Relaxed point defects in ZnO (P63mc)

Each is one defect in a periodic cell, named by the atoms that it adds and removes. Nearby atoms may have rearranged, and its site needn't be the most stable one. Unless it was free, the lattice is the bulk crystal's, which may come from another functional.

One interstitial Al atom (AlO36Zn36, charge +3), loosely relaxed in r2SCAN:
73
Lattice="9.7045 0 0 4.8523 8.4044 0 0 0 10.4244" pbc="T T T"
Zn 6.577 1.865 0.037
Zn 4.901 4.766 0.035
Al 14.228 8.217 0.991
O 9.646 1.544 1.819
O 6.156 7.585 1.818
O 3.232 1.866 1.944
O 6.472 1.86 1.994
O 11.292 4.642 1.955
O 4.848 4.675 1.993
O 8.058 4.654 1.957
O 9.666 7.458 1.956
O 13.031 7.523 2.095
Zn 9.67 3.702 2.542
Zn 8.043 6.524 2.543
Zn 4.837 0.933 2.589
Zn 3.229 3.723 2.588
Zn 6.44 3.718 2.62
Zn 11.323 6.537 2.552
Zn 1.691 0.976 2.686
Zn 7.924 0.996 2.884
Zn 4.828 6.364 2.883
O 3.269 3.744 4.549
O 9.685 3.682 4.491
O 8.03 6.547 4.491
O 11.323 6.539 4.543
O 1.637 0.947 4.614
O 4.875 0.961 4.55
O 6.456 3.727 4.586
O 8.085 0.923 4.784
O 4.843 6.541 4.783
Zn 11.318 4.632 5.079
Zn 8.087 4.669 5.135
Zn 9.67 7.487 5.081
Zn 3.279 1.895 5.213
Zn 6.427 1.899 5.293
Zn 9.742 1.884 5.261
Zn 4.859 4.616 5.291
Zn 12.882 7.437 5.305
Zn 6.502 7.498 5.261
O 11.344 4.599 7.059
O 8.091 4.671 7.113
O 9.656 7.522 7.06
O 3.311 1.91 7.182
O 9.764 1.881 7.244
O 6.51 7.514 7.245
O 6.507 1.878 7.271
O 4.882 4.692 7.269
O 12.914 7.453 7.391
Zn 11.123 6.42 7.584
Zn 8.143 1.009 7.721
Zn 9.706 3.783 7.747
Zn 4.946 6.541 7.722
Zn 8.129 6.514 7.747
Zn 4.878 0.925 7.826
Zn 1.717 0.991 7.785
Zn 3.241 3.759 7.826
Zn 6.506 3.753 7.849
Zn 12.723 7.349 9.494
O 11.137 6.429 9.607
O 9.71 3.836 9.727
O 8.176 6.491 9.727
O 4.961 0.946 9.799
O 1.719 0.993 9.783
O 6.472 3.737 9.823
O 3.299 3.822 9.8
O 8.316 0.767 10.054
O 4.82 6.82 10.056
Zn 9.883 2.067 10.249
Zn 6.73 7.526 10.249
Zn 3.372 1.946 10.403
Zn 8.082 4.666 10.419
Zn 11.361 4.675 10.42
Zn 9.73 7.501 10.42

One interstitial Ag atom (AgO36Zn36, charge +1), relaxed in r2SCAN:
73
Lattice="9.7045 0 0 4.8523 8.4044 0 0 0 10.4244" pbc="T T T"
Zn 3.291 1.9 0.019
Zn 8.117 4.685 0.022
Zn 11.356 4.702 0.006
Zn 9.755 7.478 0.007
Ag 13.863 7.969 0.991
O 3.259 1.876 1.984
O 6.516 1.863 1.98
O 9.697 1.869 1.999
O 4.878 4.707 1.981
O 8.111 4.675 1.985
O 11.352 4.708 1.978
O 6.481 7.452 1.997
O 9.759 7.464 1.977
Zn 1.653 0.944 2.612
Zn 4.877 0.935 2.584
Zn 3.26 3.746 2.588
Zn 6.49 3.74 2.58
Zn 9.734 3.76 2.591
Zn 8.132 6.536 2.594
Zn 11.3 6.516 2.739
Zn 8.051 1.105 2.901
Zn 5.004 6.409 2.909
O 12.973 7.484 2.863
O 1.661 0.955 4.576
O 4.871 0.958 4.554
O 3.273 3.733 4.558
O 9.718 3.748 4.555
O 6.499 3.751 4.552
O 8.104 6.537 4.559
O 11.273 6.502 4.754
O 8.108 1.041 4.853
O 4.958 6.502 4.856
Zn 12.954 7.478 5.097
Zn 3.271 1.884 5.228
Zn 9.811 1.926 5.246
Zn 11.353 4.608 5.198
Zn 8.111 4.679 5.201
Zn 9.673 7.517 5.194
Zn 6.41 1.933 5.263
Zn 4.883 4.584 5.268
Zn 6.578 7.531 5.258
O 3.267 1.884 7.196
O 6.434 1.915 7.224
O 9.797 1.901 7.21
O 4.878 4.62 7.227
O 11.347 4.585 7.165
O 8.103 4.672 7.183
O 6.55 7.527 7.221
O 9.649 7.528 7.162
O 12.93 7.465 7.254
Zn 11.184 6.452 7.543
Zn 8.117 1.052 7.585
Zn 4.965 6.507 7.598
Zn 9.709 3.75 7.841
Zn 8.112 6.524 7.835
Zn 4.855 0.947 7.858
Zn 1.675 0.965 7.865
Zn 3.255 3.727 7.86
Zn 6.505 3.755 7.888
Zn 12.816 7.427 9.325
O 8.124 0.985 9.647
O 11.218 6.472 9.61
O 4.907 6.555 9.652
O 4.894 0.942 9.826
O 1.66 0.957 9.841
O 3.267 3.765 9.828
O 6.496 3.753 9.85
O 9.73 3.774 9.806
O 8.139 6.536 9.802
Zn 6.529 1.868 10.422
Zn 9.746 1.94 10.399
Zn 4.88 4.726 10.421
Zn 6.567 7.472 10.391

One interstitial Ag atom (AgO36Zn36, charge +2, atomic moments summing to 1 μB), loosely relaxed in r2SCAN:
73
Lattice="9.7045 0 0 4.8523 8.4044 0 0 0 10.4244" pbc="T T T"
Zn 8.078 4.662 0.018
Zn 11.343 4.661 0.012
Zn 9.71 7.489 0.005
Ag 14.531 8.391 1.03
O 3.256 1.876 1.961
O 6.457 1.878 1.963
O 9.707 1.955 2.042
O 4.859 4.648 1.96
O 8.094 4.67 1.982
O 11.336 4.671 1.978
O 6.55 7.425 2.036
O 12.882 7.434 2.039
O 9.718 7.474 1.972
Zn 4.854 0.939 2.605
Zn 3.247 3.729 2.608
Zn 6.475 3.736 2.607
Zn 9.713 3.795 2.641
Zn 8.147 6.509 2.638
Zn 11.281 6.509 2.627
Zn 1.727 0.996 2.724
Zn 7.984 1.021 2.747
Zn 4.877 6.401 2.741
O 4.856 0.946 4.572
O 3.25 3.73 4.575
O 6.468 3.733 4.574
O 9.715 3.749 4.599
O 8.108 6.537 4.595
O 11.331 6.539 4.581
O 1.633 0.941 4.652
O 8.087 0.946 4.668
O 4.865 6.527 4.662
Zn 9.72 1.891 5.248
Zn 8.079 4.663 5.2
Zn 11.351 4.666 5.196
Zn 6.501 7.47 5.243
Zn 9.722 7.494 5.196
Zn 12.94 7.466 5.24
Zn 3.267 1.885 5.258
Zn 6.44 1.888 5.255
Zn 4.857 4.633 5.257
O 3.24 1.866 7.218
O 6.454 1.874 7.212
O 9.707 1.88 7.228
O 4.852 4.648 7.214
O 8.068 4.657 7.161
O 11.344 4.655 7.155
O 6.485 7.462 7.22
O 9.707 7.494 7.155
O 12.93 7.46 7.217
Zn 9.705 3.779 7.746
Zn 8.126 6.514 7.745
Zn 11.282 6.51 7.734
Zn 1.624 0.932 7.78
Zn 4.85 0.929 7.835
Zn 8.073 0.939 7.759
Zn 3.23 3.729 7.835
Zn 6.473 3.733 7.836
Zn 4.857 6.516 7.76
O 9.71 3.858 9.726
O 8.194 6.477 9.724
O 11.22 6.475 9.715
O 1.6 0.922 9.792
O 4.85 0.932 9.804
O 8.085 0.941 9.762
O 3.232 3.731 9.804
O 6.48 3.737 9.806
O 4.858 6.526 9.763
Zn 12.782 7.376 10.138
Zn 9.697 2.064 10.209
Zn 6.637 7.364 10.213
Zn 3.237 1.867 10.417
Zn 6.462 1.872 10.415
Zn 4.854 4.652 10.412

One interstitial F atom (FO70Zn70, charge -1), relaxed in r2SCAN:
141
Lattice="9.7045 5.6029 -5.2122 3.2348 11.2058 5.2122 11.322 -2.8015 5.2122" pbc="T T T"
O 8.011 4.625 -3.316
O 11.404 4.623 -3.314
O 9.704 7.566 -3.313
Zn 6.456 3.728 -2.611
Zn 9.708 3.757 -2.578
Zn 8.108 6.528 -2.58
Zn 11.307 6.529 -2.589
F 9.712 5.606 -1.746
O 1.622 0.937 -0.661
O 6.485 3.744 -0.631
O 12.936 3.748 -0.639
O 16.177 3.734 -0.629
O 14.611 6.548 -0.633
O 9.712 9.332 -0.639
O 12.975 9.382 -0.633
O 11.321 12.145 -0.628
O 9.71 3.576 -0.512
O 7.953 6.621 -0.513
O 11.471 6.627 -0.513
Zn 9.696 1.755 0.045
Zn 3.225 1.862 0.002
Zn 6.48 1.88 -0.007
Zn 12.932 1.887 -0.011
Zn 17.808 4.648 0.011
Zn 4.868 4.672 -0.007
Zn 8.143 4.702 -0.041
Zn 11.279 4.706 -0.046
Zn 14.55 4.681 -0.014
Zn 9.712 7.421 -0.042
Zn 6.37 7.52 0.044
Zn 16.216 7.479 0
Zn 8.099 10.26 -0.009
Zn 11.328 10.263 -0.014
Zn 14.585 10.305 0
Zn 12.93 13.099 0.01
Zn 13.048 7.535 0.054
O 4.882 -0.93 1.973
O 9.691 1.825 2.019
O 3.227 1.864 1.978
O 6.469 1.87 1.973
O 12.94 1.874 1.965
O 16.155 1.867 1.971
O 1.635 4.694 1.973
O 4.854 4.668 1.974
O 8.093 4.673 1.966
O 11.321 4.674 1.963
O 14.562 4.673 1.968
O 17.801 4.662 1.985
O 6.426 7.481 2.019
O 9.708 7.47 1.966
O 12.982 7.495 2.033
O 16.194 7.476 1.978
O 19.402 7.495 1.962
O 8.092 10.271 1.967
O 11.327 10.276 1.968
O 14.571 10.287 1.978
O 17.796 10.275 1.956
O 9.694 13.058 1.971
O 12.938 13.085 1.984
O 16.191 13.056 1.962
Zn 4.845 0.938 2.601
Zn 8.063 0.913 2.619
Zn 11.333 0.931 2.596
Zn 14.55 0.938 2.607
Zn 3.234 3.728 2.601
Zn 6.483 3.743 2.587
Zn 9.708 3.721 2.561
Zn 12.932 3.748 2.585
Zn 16.181 3.732 2.6
Zn 4.823 6.527 2.618
Zn 8.076 6.546 2.562
Zn 11.336 6.545 2.568
Zn 14.587 6.531 2.609
Zn 17.813 6.529 2.604
Zn 21.028 6.565 2.593
Zn 6.472 9.349 2.596
Zn 9.711 9.327 2.587
Zn 16.185 9.345 2.597
Zn 19.403 9.347 2.604
Zn 12.949 9.367 2.609
Zn 8.086 12.133 2.608
Zn 11.323 12.148 2.601
Zn 17.795 12.131 2.604
Zn 14.561 12.162 2.605
Zn 16.198 14.93 2.592
O 9.707 -1.87 4.548
O 3.234 9.342 4.547
O 21.006 12.13 4.542
O 8.105 0.914 4.593
O 11.337 0.95 4.559
O 14.563 0.931 4.584
O 6.479 3.74 4.574
O 9.701 3.731 4.554
O 12.922 3.733 4.565
O 16.125 3.734 4.575
O 8.081 6.536 4.555
O 11.319 6.535 4.563
O 14.559 6.534 4.587
O 4.844 6.562 4.592
O 17.778 6.57 4.579
O 6.49 9.343 4.559
O 9.693 9.324 4.567
O 12.938 9.341 4.587
O 16.187 9.346 4.573
O 19.411 9.337 4.579
O 8.088 12.146 4.584
O 11.296 12.097 4.576
O 14.577 12.111 4.579
O 17.79 12.144 4.579
Zn 11.325 -0.927 5.181
Zn 9.719 1.867 5.194
Zn 12.944 1.868 5.209
Zn 8.099 4.676 5.185
Zn 11.307 4.666 5.189
Zn 14.525 4.665 5.209
Zn 6.476 7.483 5.194
Zn 9.695 7.458 5.19
Zn 12.934 7.467 5.188
Zn 16.166 7.486 5.202
Zn 11.302 10.245 5.21
Zn 4.859 10.271 5.181
Zn 8.089 10.276 5.209
Zn 14.566 10.257 5.203
Zn 17.801 10.28 5.212
Zn 21.026 10.279 5.21
Zn 19.414 13.072 5.21
Zn 22.634 13.067 5.177
O 11.315 4.667 7.168
O 14.544 4.674 7.182
O 9.698 7.466 7.168
O 12.935 7.469 7.164
O 16.174 7.478 7.174
O 11.319 10.259 7.182
O 14.562 10.27 7.175
O 17.797 10.276 7.184
Zn 12.931 3.748 7.819
Zn 11.316 6.534 7.786
Zn 14.558 6.542 7.793
Zn 9.71 9.325 7.818
Zn 12.944 9.336 7.793
Zn 16.179 9.341 7.799

One interstitial P atom (O36PZn36, charge +5), loosely relaxed in r2SCAN:
73
Lattice="9.7045 0 0 4.8523 8.4044 0 0 0 10.4244" pbc="T T T"
O 8.601 0.628 0.076
Zn 6.411 1.919 0.116
P 9.134 0.332 1.492
O 5.634 7.954 1.609
O 3.185 1.869 1.895
O 4.825 4.71 1.893
O 6.4 1.912 2.046
O 8.08 4.629 1.954
O 11.3 4.681 1.955
O 9.738 7.495 1.952
O 9.404 1.653 2.236
O 12.977 7.849 2.245
Zn 3.229 3.735 2.539
Zn 4.76 0.938 2.587
Zn 6.417 3.813 2.595
Zn 9.703 3.757 2.594
Zn 11.298 6.523 2.598
Zn 8.407 6.352 2.657
Zn 1.748 1.063 2.77
Zn 4.798 6.357 2.768
Zn 7.514 1.256 3.375
O 4.898 0.942 4.544
O 3.264 3.728 4.488
O 9.711 3.699 4.542
O 8.122 6.526 4.517
O 11.364 6.557 4.542
O 1.637 0.925 4.643
O 6.492 3.707 4.552
O 4.873 6.533 4.64
O 8.083 0.942 5.11
Zn 11.36 4.653 5.118
Zn 3.297 1.906 5.204
Zn 4.859 4.613 5.201
Zn 8.089 4.655 5.203
Zn 6.539 7.435 5.191
Zn 9.73 7.494 5.198
Zn 9.817 1.931 5.334
Zn 12.947 7.351 5.33
Zn 6.223 2.02 5.476
O 3.341 1.878 7.141
O 4.897 4.564 7.139
O 11.373 4.629 7.077
O 6.543 7.43 7.129
O 9.696 7.485 7.145
O 8.072 4.672 7.15
Zn 8.095 0.912 7.316
O 6.466 1.868 7.373
O 9.771 1.867 7.405
O 12.971 7.39 7.401
Zn 1.806 0.864 7.66
Zn 9.72 3.872 7.716
Zn 5.015 6.4 7.651
Zn 11.199 6.439 7.709
Zn 3.254 3.722 7.795
Zn 8.134 6.512 7.812
Zn 4.852 0.887 7.893
Zn 6.511 3.754 7.892
Zn 9.917 1.952 9.616
Zn 12.975 7.241 9.591
O 1.772 0.896 9.659
O 9.724 3.797 9.729
O 4.97 6.428 9.65
O 11.281 6.489 9.72
O 4.955 0.91 9.848
O 3.256 3.73 9.764
O 6.553 3.679 9.847
O 8.138 6.522 9.8
Zn 6.519 7.447 10.152
Zn 3.307 1.87 10.344
Zn 4.893 4.615 10.342
Zn 11.365 4.647 10.401
Zn 8.125 4.673 10.406
Zn 9.74 7.456 10.403

One interstitial P atom (O36PZn36, charge +4, atomic moments summing to 0.8 μB), loosely relaxed in r2SCAN:
73
Lattice="9.7045 0 0 4.8523 8.4044 0 0 0 10.4244" pbc="T T T"
Zn 4.849 4.67 0.008
Zn 8.056 4.679 0.06
Zn 11.345 4.672 0.062
Zn 7.867 0.865 1.737
Zn 1.818 0.883 1.773
O 3.322 1.961 1.884
O 6.374 1.963 1.869
O 6.472 7.413 1.906
O 12.919 7.4 1.894
O 8.101 4.636 2.019
O 11.283 4.625 2.02
O 4.841 4.726 1.975
O 9.697 7.494 1.956
O 9.686 1.639 2.518
Zn 4.852 0.936 2.576
Zn 3.244 3.782 2.591
Zn 6.438 3.782 2.587
Zn 8.104 6.53 2.567
Zn 11.285 6.521 2.562
Zn 4.844 6.564 2.611
Zn 9.687 3.8 2.705
P 9.679 0.69 3.789
O 4.865 0.94 4.55
O 8.083 6.574 4.537
O 11.328 6.571 4.533
O 3.208 3.725 4.559
O 6.501 3.717 4.556
O 4.857 6.54 4.621
O 1.241 0.933 4.664
O 8.417 0.939 4.669
O 9.704 3.767 4.663
Zn 3.335 1.929 5.209
Zn 6.435 1.902 5.191
Zn 4.86 4.617 5.159
Zn 8.056 4.731 5.201
Zn 11.355 4.731 5.199
Zn 9.709 7.469 5.181
Zn 6.52 7.311 5.341
Zn 12.896 7.286 5.345
Zn 9.74 2.328 5.85
O 3.183 1.844 7.14
O 6.507 1.844 7.137
O 4.846 4.624 7.109
O 9.7 7.447 7.135
O 8.088 4.661 7.162
O 11.302 4.651 7.161
O 12.925 7.448 7.256
O 6.475 7.456 7.255
Zn 4.847 0.905 7.705
O 9.701 1.859 7.655
Zn 3.227 3.743 7.773
Zn 6.464 3.74 7.768
Zn 4.852 6.455 7.77
Zn 8.122 6.517 7.83
Zn 11.271 6.509 7.827
Zn 1.723 0.85 7.939
Zn 7.972 0.851 7.918
Zn 9.689 3.969 7.985
O 4.848 0.901 9.671
O 3.227 3.795 9.737
O 6.47 3.8 9.732
O 4.852 6.499 9.72
O 8.129 6.504 9.782
O 11.271 6.497 9.779
Zn 9.7 1.888 9.918
O 9.698 3.773 9.918
O 1.656 0.911 10.016
O 8.042 0.907 9.998
Zn 3.376 1.972 10.3
Zn 6.325 1.977 10.281
Zn 6.474 7.3 10.323
Zn 12.928 7.293 10.311
Zn 9.704 7.481 10.414

One interstitial Cl atom (ClO36Zn36, charge -1), relaxed in r2SCAN:
73
Lattice="9.7045 0 0 4.8523 8.4044 0 0 0 10.4244" pbc="T T T"
Zn 3.26 1.887 0.041
Zn 6.502 1.92 0.016
Zn 9.685 1.912 0.039
Zn 11.418 4.758 0.048
Zn 4.686 4.808 0.078
O 12.823 5.878 0.948
O 3.284 1.793 2.01
O 6.491 1.95 2
O 9.74 1.98 2.009
O 8.083 4.737 1.984
O 9.835 7.442 1.96
O 6.527 7.476 1.981
O 11.227 4.41 2.122
O 4.95 4.524 2.09
Cl 13.128 7.957 2.347
Zn 11.421 6.318 2.431
Zn 4.939 0.913 2.587
Zn 1.596 0.959 2.595
Zn 3.252 3.695 2.575
Zn 5.043 6.352 2.608
Zn 8.178 6.6 2.577
Zn 6.548 3.775 2.696
Zn 9.599 3.791 2.737
Zn 8.106 1.628 3.006
O 11.398 6.538 4.487
O 1.62 0.97 4.582
O 4.917 0.965 4.568
O 3.275 3.713 4.578
O 4.928 6.538 4.598
O 8.139 6.554 4.555
O 6.528 3.76 4.662
O 9.673 3.759 4.698
O 8.111 1.119 4.872
Zn 11.364 4.68 5.124
Zn 9.792 7.479 5.117
Zn 12.995 7.544 5.115
Zn 3.274 1.853 5.199
Zn 4.86 4.671 5.197
Zn 6.538 7.506 5.192
Zn 8.097 4.738 5.33
Zn 6.405 1.941 5.397
Zn 9.827 1.935 5.402
O 11.335 4.66 7.095
O 6.532 7.53 7.149
O 9.684 7.527 7.077
O 12.969 7.516 7.103
O 3.25 1.851 7.165
O 4.86 4.673 7.153
O 6.456 1.921 7.338
O 9.75 1.914 7.343
O 8.09 4.701 7.286
Zn 11.318 6.556 7.616
Zn 4.9 6.565 7.686
Zn 8.1 0.949 7.83
Zn 3.237 3.735 7.776
Zn 8.123 6.594 7.84
Zn 1.662 0.944 7.904
Zn 4.841 0.926 7.869
Zn 6.438 3.807 7.938
Zn 9.752 3.812 7.906
O 11.157 6.58 9.51
O 4.986 6.596 9.606
O 3.239 3.656 9.705
O 8.092 0.908 9.815
O 4.879 0.964 9.833
O 8.097 6.582 9.803
O 1.617 0.974 9.866
O 6.415 3.812 9.893
O 9.734 3.795 9.864
Zn 12.905 7.364 10.153
Zn 8.083 4.712 10.421
Zn 6.474 7.495 10.418
Zn 9.734 7.489 10.404

One interstitial Cl atom (ClO36Zn36, charge +1), loosely relaxed in r2SCAN:
73
Lattice="9.7045 0 0 4.8523 8.4044 0 0 0 10.4244" pbc="T T T"
Zn 4.852 4.701 0.002
Zn 6.494 7.491 0.005
O 10.343 2.268 1.697
Cl 9.326 0.898 1.879
O 3.33 1.931 1.942
O 11.382 4.706 1.949
O 6.381 1.876 1.967
O 8.102 4.611 1.964
O 4.878 4.707 1.974
O 6.565 7.424 1.99
O 12.871 7.434 2.01
O 9.7 7.46 1.981
Zn 4.793 0.906 2.607
Zn 6.455 3.736 2.602
Zn 3.274 3.774 2.601
Zn 9.753 3.883 2.647
Zn 4.885 6.547 2.608
Zn 8.124 6.458 2.618
Zn 11.261 6.485 2.632
Zn 1.964 0.828 2.696
Zn 7.393 0.683 3.032
O 1.636 0.939 4.597
O 4.859 0.932 4.58
O 6.46 3.742 4.574
O 9.7 3.715 4.582
O 3.242 3.752 4.572
O 8.103 6.534 4.582
O 4.852 6.555 4.574
O 11.314 6.552 4.592
O 7.997 0.905 4.805
Zn 9.696 1.841 5.201
Zn 3.256 1.906 5.233
Zn 4.856 4.692 5.221
Zn 8.075 4.669 5.207
Zn 11.33 4.67 5.205
Zn 6.479 7.452 5.214
Zn 6.377 1.952 5.341
Zn 12.955 7.384 5.315
Zn 9.696 7.477 5.255
O 3.25 1.894 7.186
O 9.714 1.874 7.185
O 4.85 4.696 7.189
O 8.057 4.683 7.165
O 11.339 4.692 7.16
O 6.462 7.456 7.175
O 9.691 7.478 7.212
O 6.426 1.905 7.266
O 12.936 7.449 7.254
Zn 8.058 0.937 7.748
Zn 9.7 3.781 7.706
Zn 1.649 0.916 7.752
Zn 3.238 3.761 7.82
Zn 8.075 6.535 7.829
Zn 11.297 6.535 7.839
Zn 4.828 0.928 7.859
Zn 6.454 3.776 7.857
Zn 4.861 6.542 7.869
O 1.676 0.923 9.727
O 8.101 0.994 9.718
O 9.719 3.853 9.685
O 4.868 0.943 9.818
O 3.244 3.763 9.788
O 6.471 3.764 9.823
O 8.091 6.548 9.795
O 4.85 6.584 9.843
O 11.326 6.577 9.805
Zn 9.78 1.969 10.012
Zn 3.251 1.898 10.397
Zn 6.493 1.887 10.404
Zn 8.097 4.687 10.408
Zn 11.345 4.705 10.401
Zn 9.698 7.483 10.419
Zn 12.924 7.536 10.388

One interstitial Cl atom (ClO36Zn36, atomic moments summing to 0.9 μB), loosely relaxed in r2SCAN:
73
Lattice="9.7045 0 0 4.8523 8.4044 0 0 0 10.4244" pbc="T T T"
Zn 3.253 1.907 0.03
Zn 9.676 1.889 0.031
Zn 8.071 4.714 0.004
Zn 11.322 4.737 0.036
Zn 6.47 7.515 0.01
Zn 4.744 4.806 0.076
O 12.68 5.881 0.936
O 3.3 1.852 1.998
O 6.487 1.935 1.985
O 9.741 1.942 2.005
O 8.084 4.723 1.99
O 6.611 7.512 1.993
O 9.843 7.463 1.952
O 11.215 4.415 2.056
O 4.95 4.628 2.073
Cl 13.236 7.813 2.198
Zn 11.341 6.323 2.514
Zn 4.913 0.927 2.595
Zn 1.642 0.99 2.605
Zn 3.269 3.741 2.577
Zn 8.222 6.58 2.6
Zn 9.595 3.748 2.715
Zn 6.526 3.759 2.68
Zn 5.249 6.378 2.768
Zn 8.097 1.494 2.916
O 11.401 6.535 4.503
O 1.64 0.979 4.586
O 4.909 0.966 4.569
O 3.289 3.744 4.567
O 6.523 3.76 4.648
O 8.145 6.553 4.57
O 9.686 3.757 4.666
O 4.958 6.55 4.685
O 8.115 1.047 4.784
Zn 11.368 4.664 5.149
Zn 9.786 7.489 5.131
Zn 3.282 1.884 5.208
Zn 6.582 7.539 5.249
Zn 12.997 7.505 5.166
Zn 6.437 1.925 5.345
Zn 9.802 1.917 5.349
Zn 4.876 4.661 5.254
Zn 8.104 4.728 5.316
O 11.33 4.644 7.111
O 9.688 7.528 7.088
O 3.253 1.889 7.179
O 4.855 4.682 7.205
O 6.532 7.54 7.197
O 12.953 7.502 7.152
O 6.463 1.922 7.288
O 9.74 1.904 7.295
O 8.09 4.704 7.273
Zn 11.294 6.532 7.615
Zn 4.909 6.572 7.721
Zn 4.849 0.941 7.839
Zn 8.095 0.964 7.81
Zn 3.233 3.757 7.826
Zn 8.127 6.589 7.847
Zn 1.663 0.972 7.897
Zn 6.452 3.793 7.918
Zn 9.731 3.787 7.881
O 11.121 6.53 9.529
O 4.937 6.61 9.671
O 8.071 0.924 9.795
O 4.863 0.974 9.81
O 3.212 3.728 9.773
O 9.71 3.773 9.848
O 8.079 6.58 9.811
O 1.619 0.987 9.86
O 6.417 3.806 9.877
Zn 12.858 7.388 10.072
Zn 6.485 1.92 10.422
Zn 9.705 7.51 10.399

One interstitial Cu atom (CuO36Zn36, charge +1), loosely relaxed in r2SCAN:
73
Lattice="9.7045 0 0 4.8523 8.4044 0 0 0 10.4244" pbc="T T T"
Zn 4.853 4.65 0.004
Zn 8.088 4.67 -0.001
Zn 11.324 4.66 0.003
Zn 9.691 7.462 0.003
Cu 9.226 0.384 1.733
O 10.031 2.002 1.806
O 3.271 1.9 1.952
O 6.37 1.873 1.963
O 4.854 4.649 1.979
O 8.084 4.637 1.978
O 11.326 4.663 1.973
O 12.916 7.372 1.972
O 6.478 7.46 1.993
O 9.697 7.455 1.986
Zn 4.758 0.901 2.611
Zn 3.229 3.742 2.609
Zn 6.459 3.737 2.612
Zn 9.7 3.735 2.608
Zn 8.089 6.494 2.607
Zn 11.256 6.469 2.628
Zn 1.776 0.934 2.69
Zn 4.897 6.44 2.687
Zn 7.48 0.843 3.039
O 1.641 0.917 4.625
O 4.878 0.918 4.582
O 3.244 3.722 4.581
O 6.468 3.709 4.584
O 9.697 3.704 4.573
O 4.862 6.506 4.63
O 8.102 6.519 4.574
O 11.334 6.53 4.588
O 8.035 0.89 4.808
Zn 3.263 1.872 5.24
Zn 9.723 1.854 5.223
Zn 11.322 4.64 5.196
Zn 8.086 4.656 5.206
Zn 6.495 7.44 5.227
Zn 9.707 7.453 5.234
Zn 4.854 4.633 5.256
Zn 12.957 7.371 5.325
Zn 6.388 1.921 5.366
O 3.257 1.862 7.194
O 9.716 1.855 7.196
O 4.852 4.641 7.216
O 8.066 4.658 7.171
O 11.327 4.657 7.159
O 6.472 7.442 7.186
O 9.693 7.455 7.196
O 6.453 1.859 7.29
O 12.941 7.428 7.273
Zn 1.642 0.907 7.77
Zn 8.097 0.915 7.799
Zn 3.219 3.724 7.829
Zn 9.697 3.744 7.761
Zn 4.88 6.503 7.838
Zn 8.081 6.513 7.83
Zn 11.289 6.502 7.823
Zn 4.831 0.898 7.864
Zn 6.472 3.74 7.867
O 1.665 0.909 9.739
O 9.703 3.802 9.728
O 4.866 0.92 9.826
O 8.125 0.929 9.789
O 3.231 3.736 9.797
O 6.476 3.721 9.832
O 4.867 6.519 9.812
O 8.083 6.53 9.801
O 11.291 6.521 9.793
Zn 9.783 1.946 10.224
Zn 12.912 7.421 10.304
Zn 6.5 1.844 10.401
Zn 3.246 1.87 10.408
Zn 6.48 7.472 10.42

One interstitial Cu atom (CuO36Zn36, charge +2, atomic moments summing to 1 μB), loosely relaxed in r2SCAN:
73
Lattice="9.7045 0 0 4.8523 8.4044 0 0 0 10.4244" pbc="T T T"
Zn 3.238 1.867 0.004
Zn 8.078 4.663 0.009
Zn 11.337 4.667 0.007
Zn 9.711 7.483 0.004
Cu 14.551 8.399 1.239
O 3.238 1.865 1.981
O 6.442 1.875 1.973
O 9.68 1.855 1.973
O 4.851 4.624 1.969
O 8.086 4.672 1.984
O 11.334 4.681 1.986
O 6.431 7.455 1.978
O 9.72 7.472 1.984
O 13.023 7.507 1.98
Zn 4.845 0.936 2.629
Zn 3.234 3.721 2.628
Zn 6.474 3.731 2.625
Zn 9.704 3.766 2.621
Zn 8.113 6.522 2.62
Zn 11.317 6.532 2.614
Zn 1.726 1 2.771
Zn 7.95 1.036 2.778
Zn 4.87 6.346 2.778
O 4.855 0.944 4.59
O 3.245 3.729 4.59
O 6.465 3.73 4.588
O 9.709 3.728 4.58
O 8.085 6.543 4.577
O 11.349 6.552 4.562
O 1.622 0.935 4.679
O 8.087 0.942 4.677
O 4.859 6.527 4.676
Zn 8.084 4.666 5.202
Zn 11.333 4.671 5.196
Zn 9.713 7.479 5.195
Zn 3.265 1.884 5.274
Zn 6.442 1.887 5.273
Zn 9.711 1.89 5.282
Zn 4.856 4.63 5.273
Zn 6.491 7.462 5.278
Zn 12.941 7.47 5.278
O 3.231 1.86 7.239
O 6.465 1.865 7.233
O 4.85 4.655 7.232
O 8.072 4.66 7.166
O 11.336 4.664 7.16
O 6.477 7.464 7.249
O 9.707 7.484 7.159
O 12.937 7.466 7.244
O 9.707 1.872 7.255
Zn 1.622 0.928 7.837
Zn 4.852 0.924 7.841
Zn 8.078 0.937 7.822
Zn 3.224 3.733 7.841
Zn 6.475 3.734 7.84
Zn 9.705 3.776 7.764
Zn 4.854 6.516 7.817
Zn 8.124 6.514 7.765
Zn 11.292 6.518 7.765
O 4.85 0.931 9.816
O 8.11 0.925 9.84
O 3.23 3.728 9.816
O 6.477 3.733 9.814
O 9.71 3.827 9.752
O 4.859 6.543 9.829
O 8.165 6.495 9.753
O 11.268 6.504 9.757
O 1.583 0.908 9.866
Zn 12.843 7.404 10.243
Zn 9.699 2.02 10.264
Zn 6.589 7.381 10.264
Zn 6.464 1.87 10.42
Zn 4.854 4.65 10.416
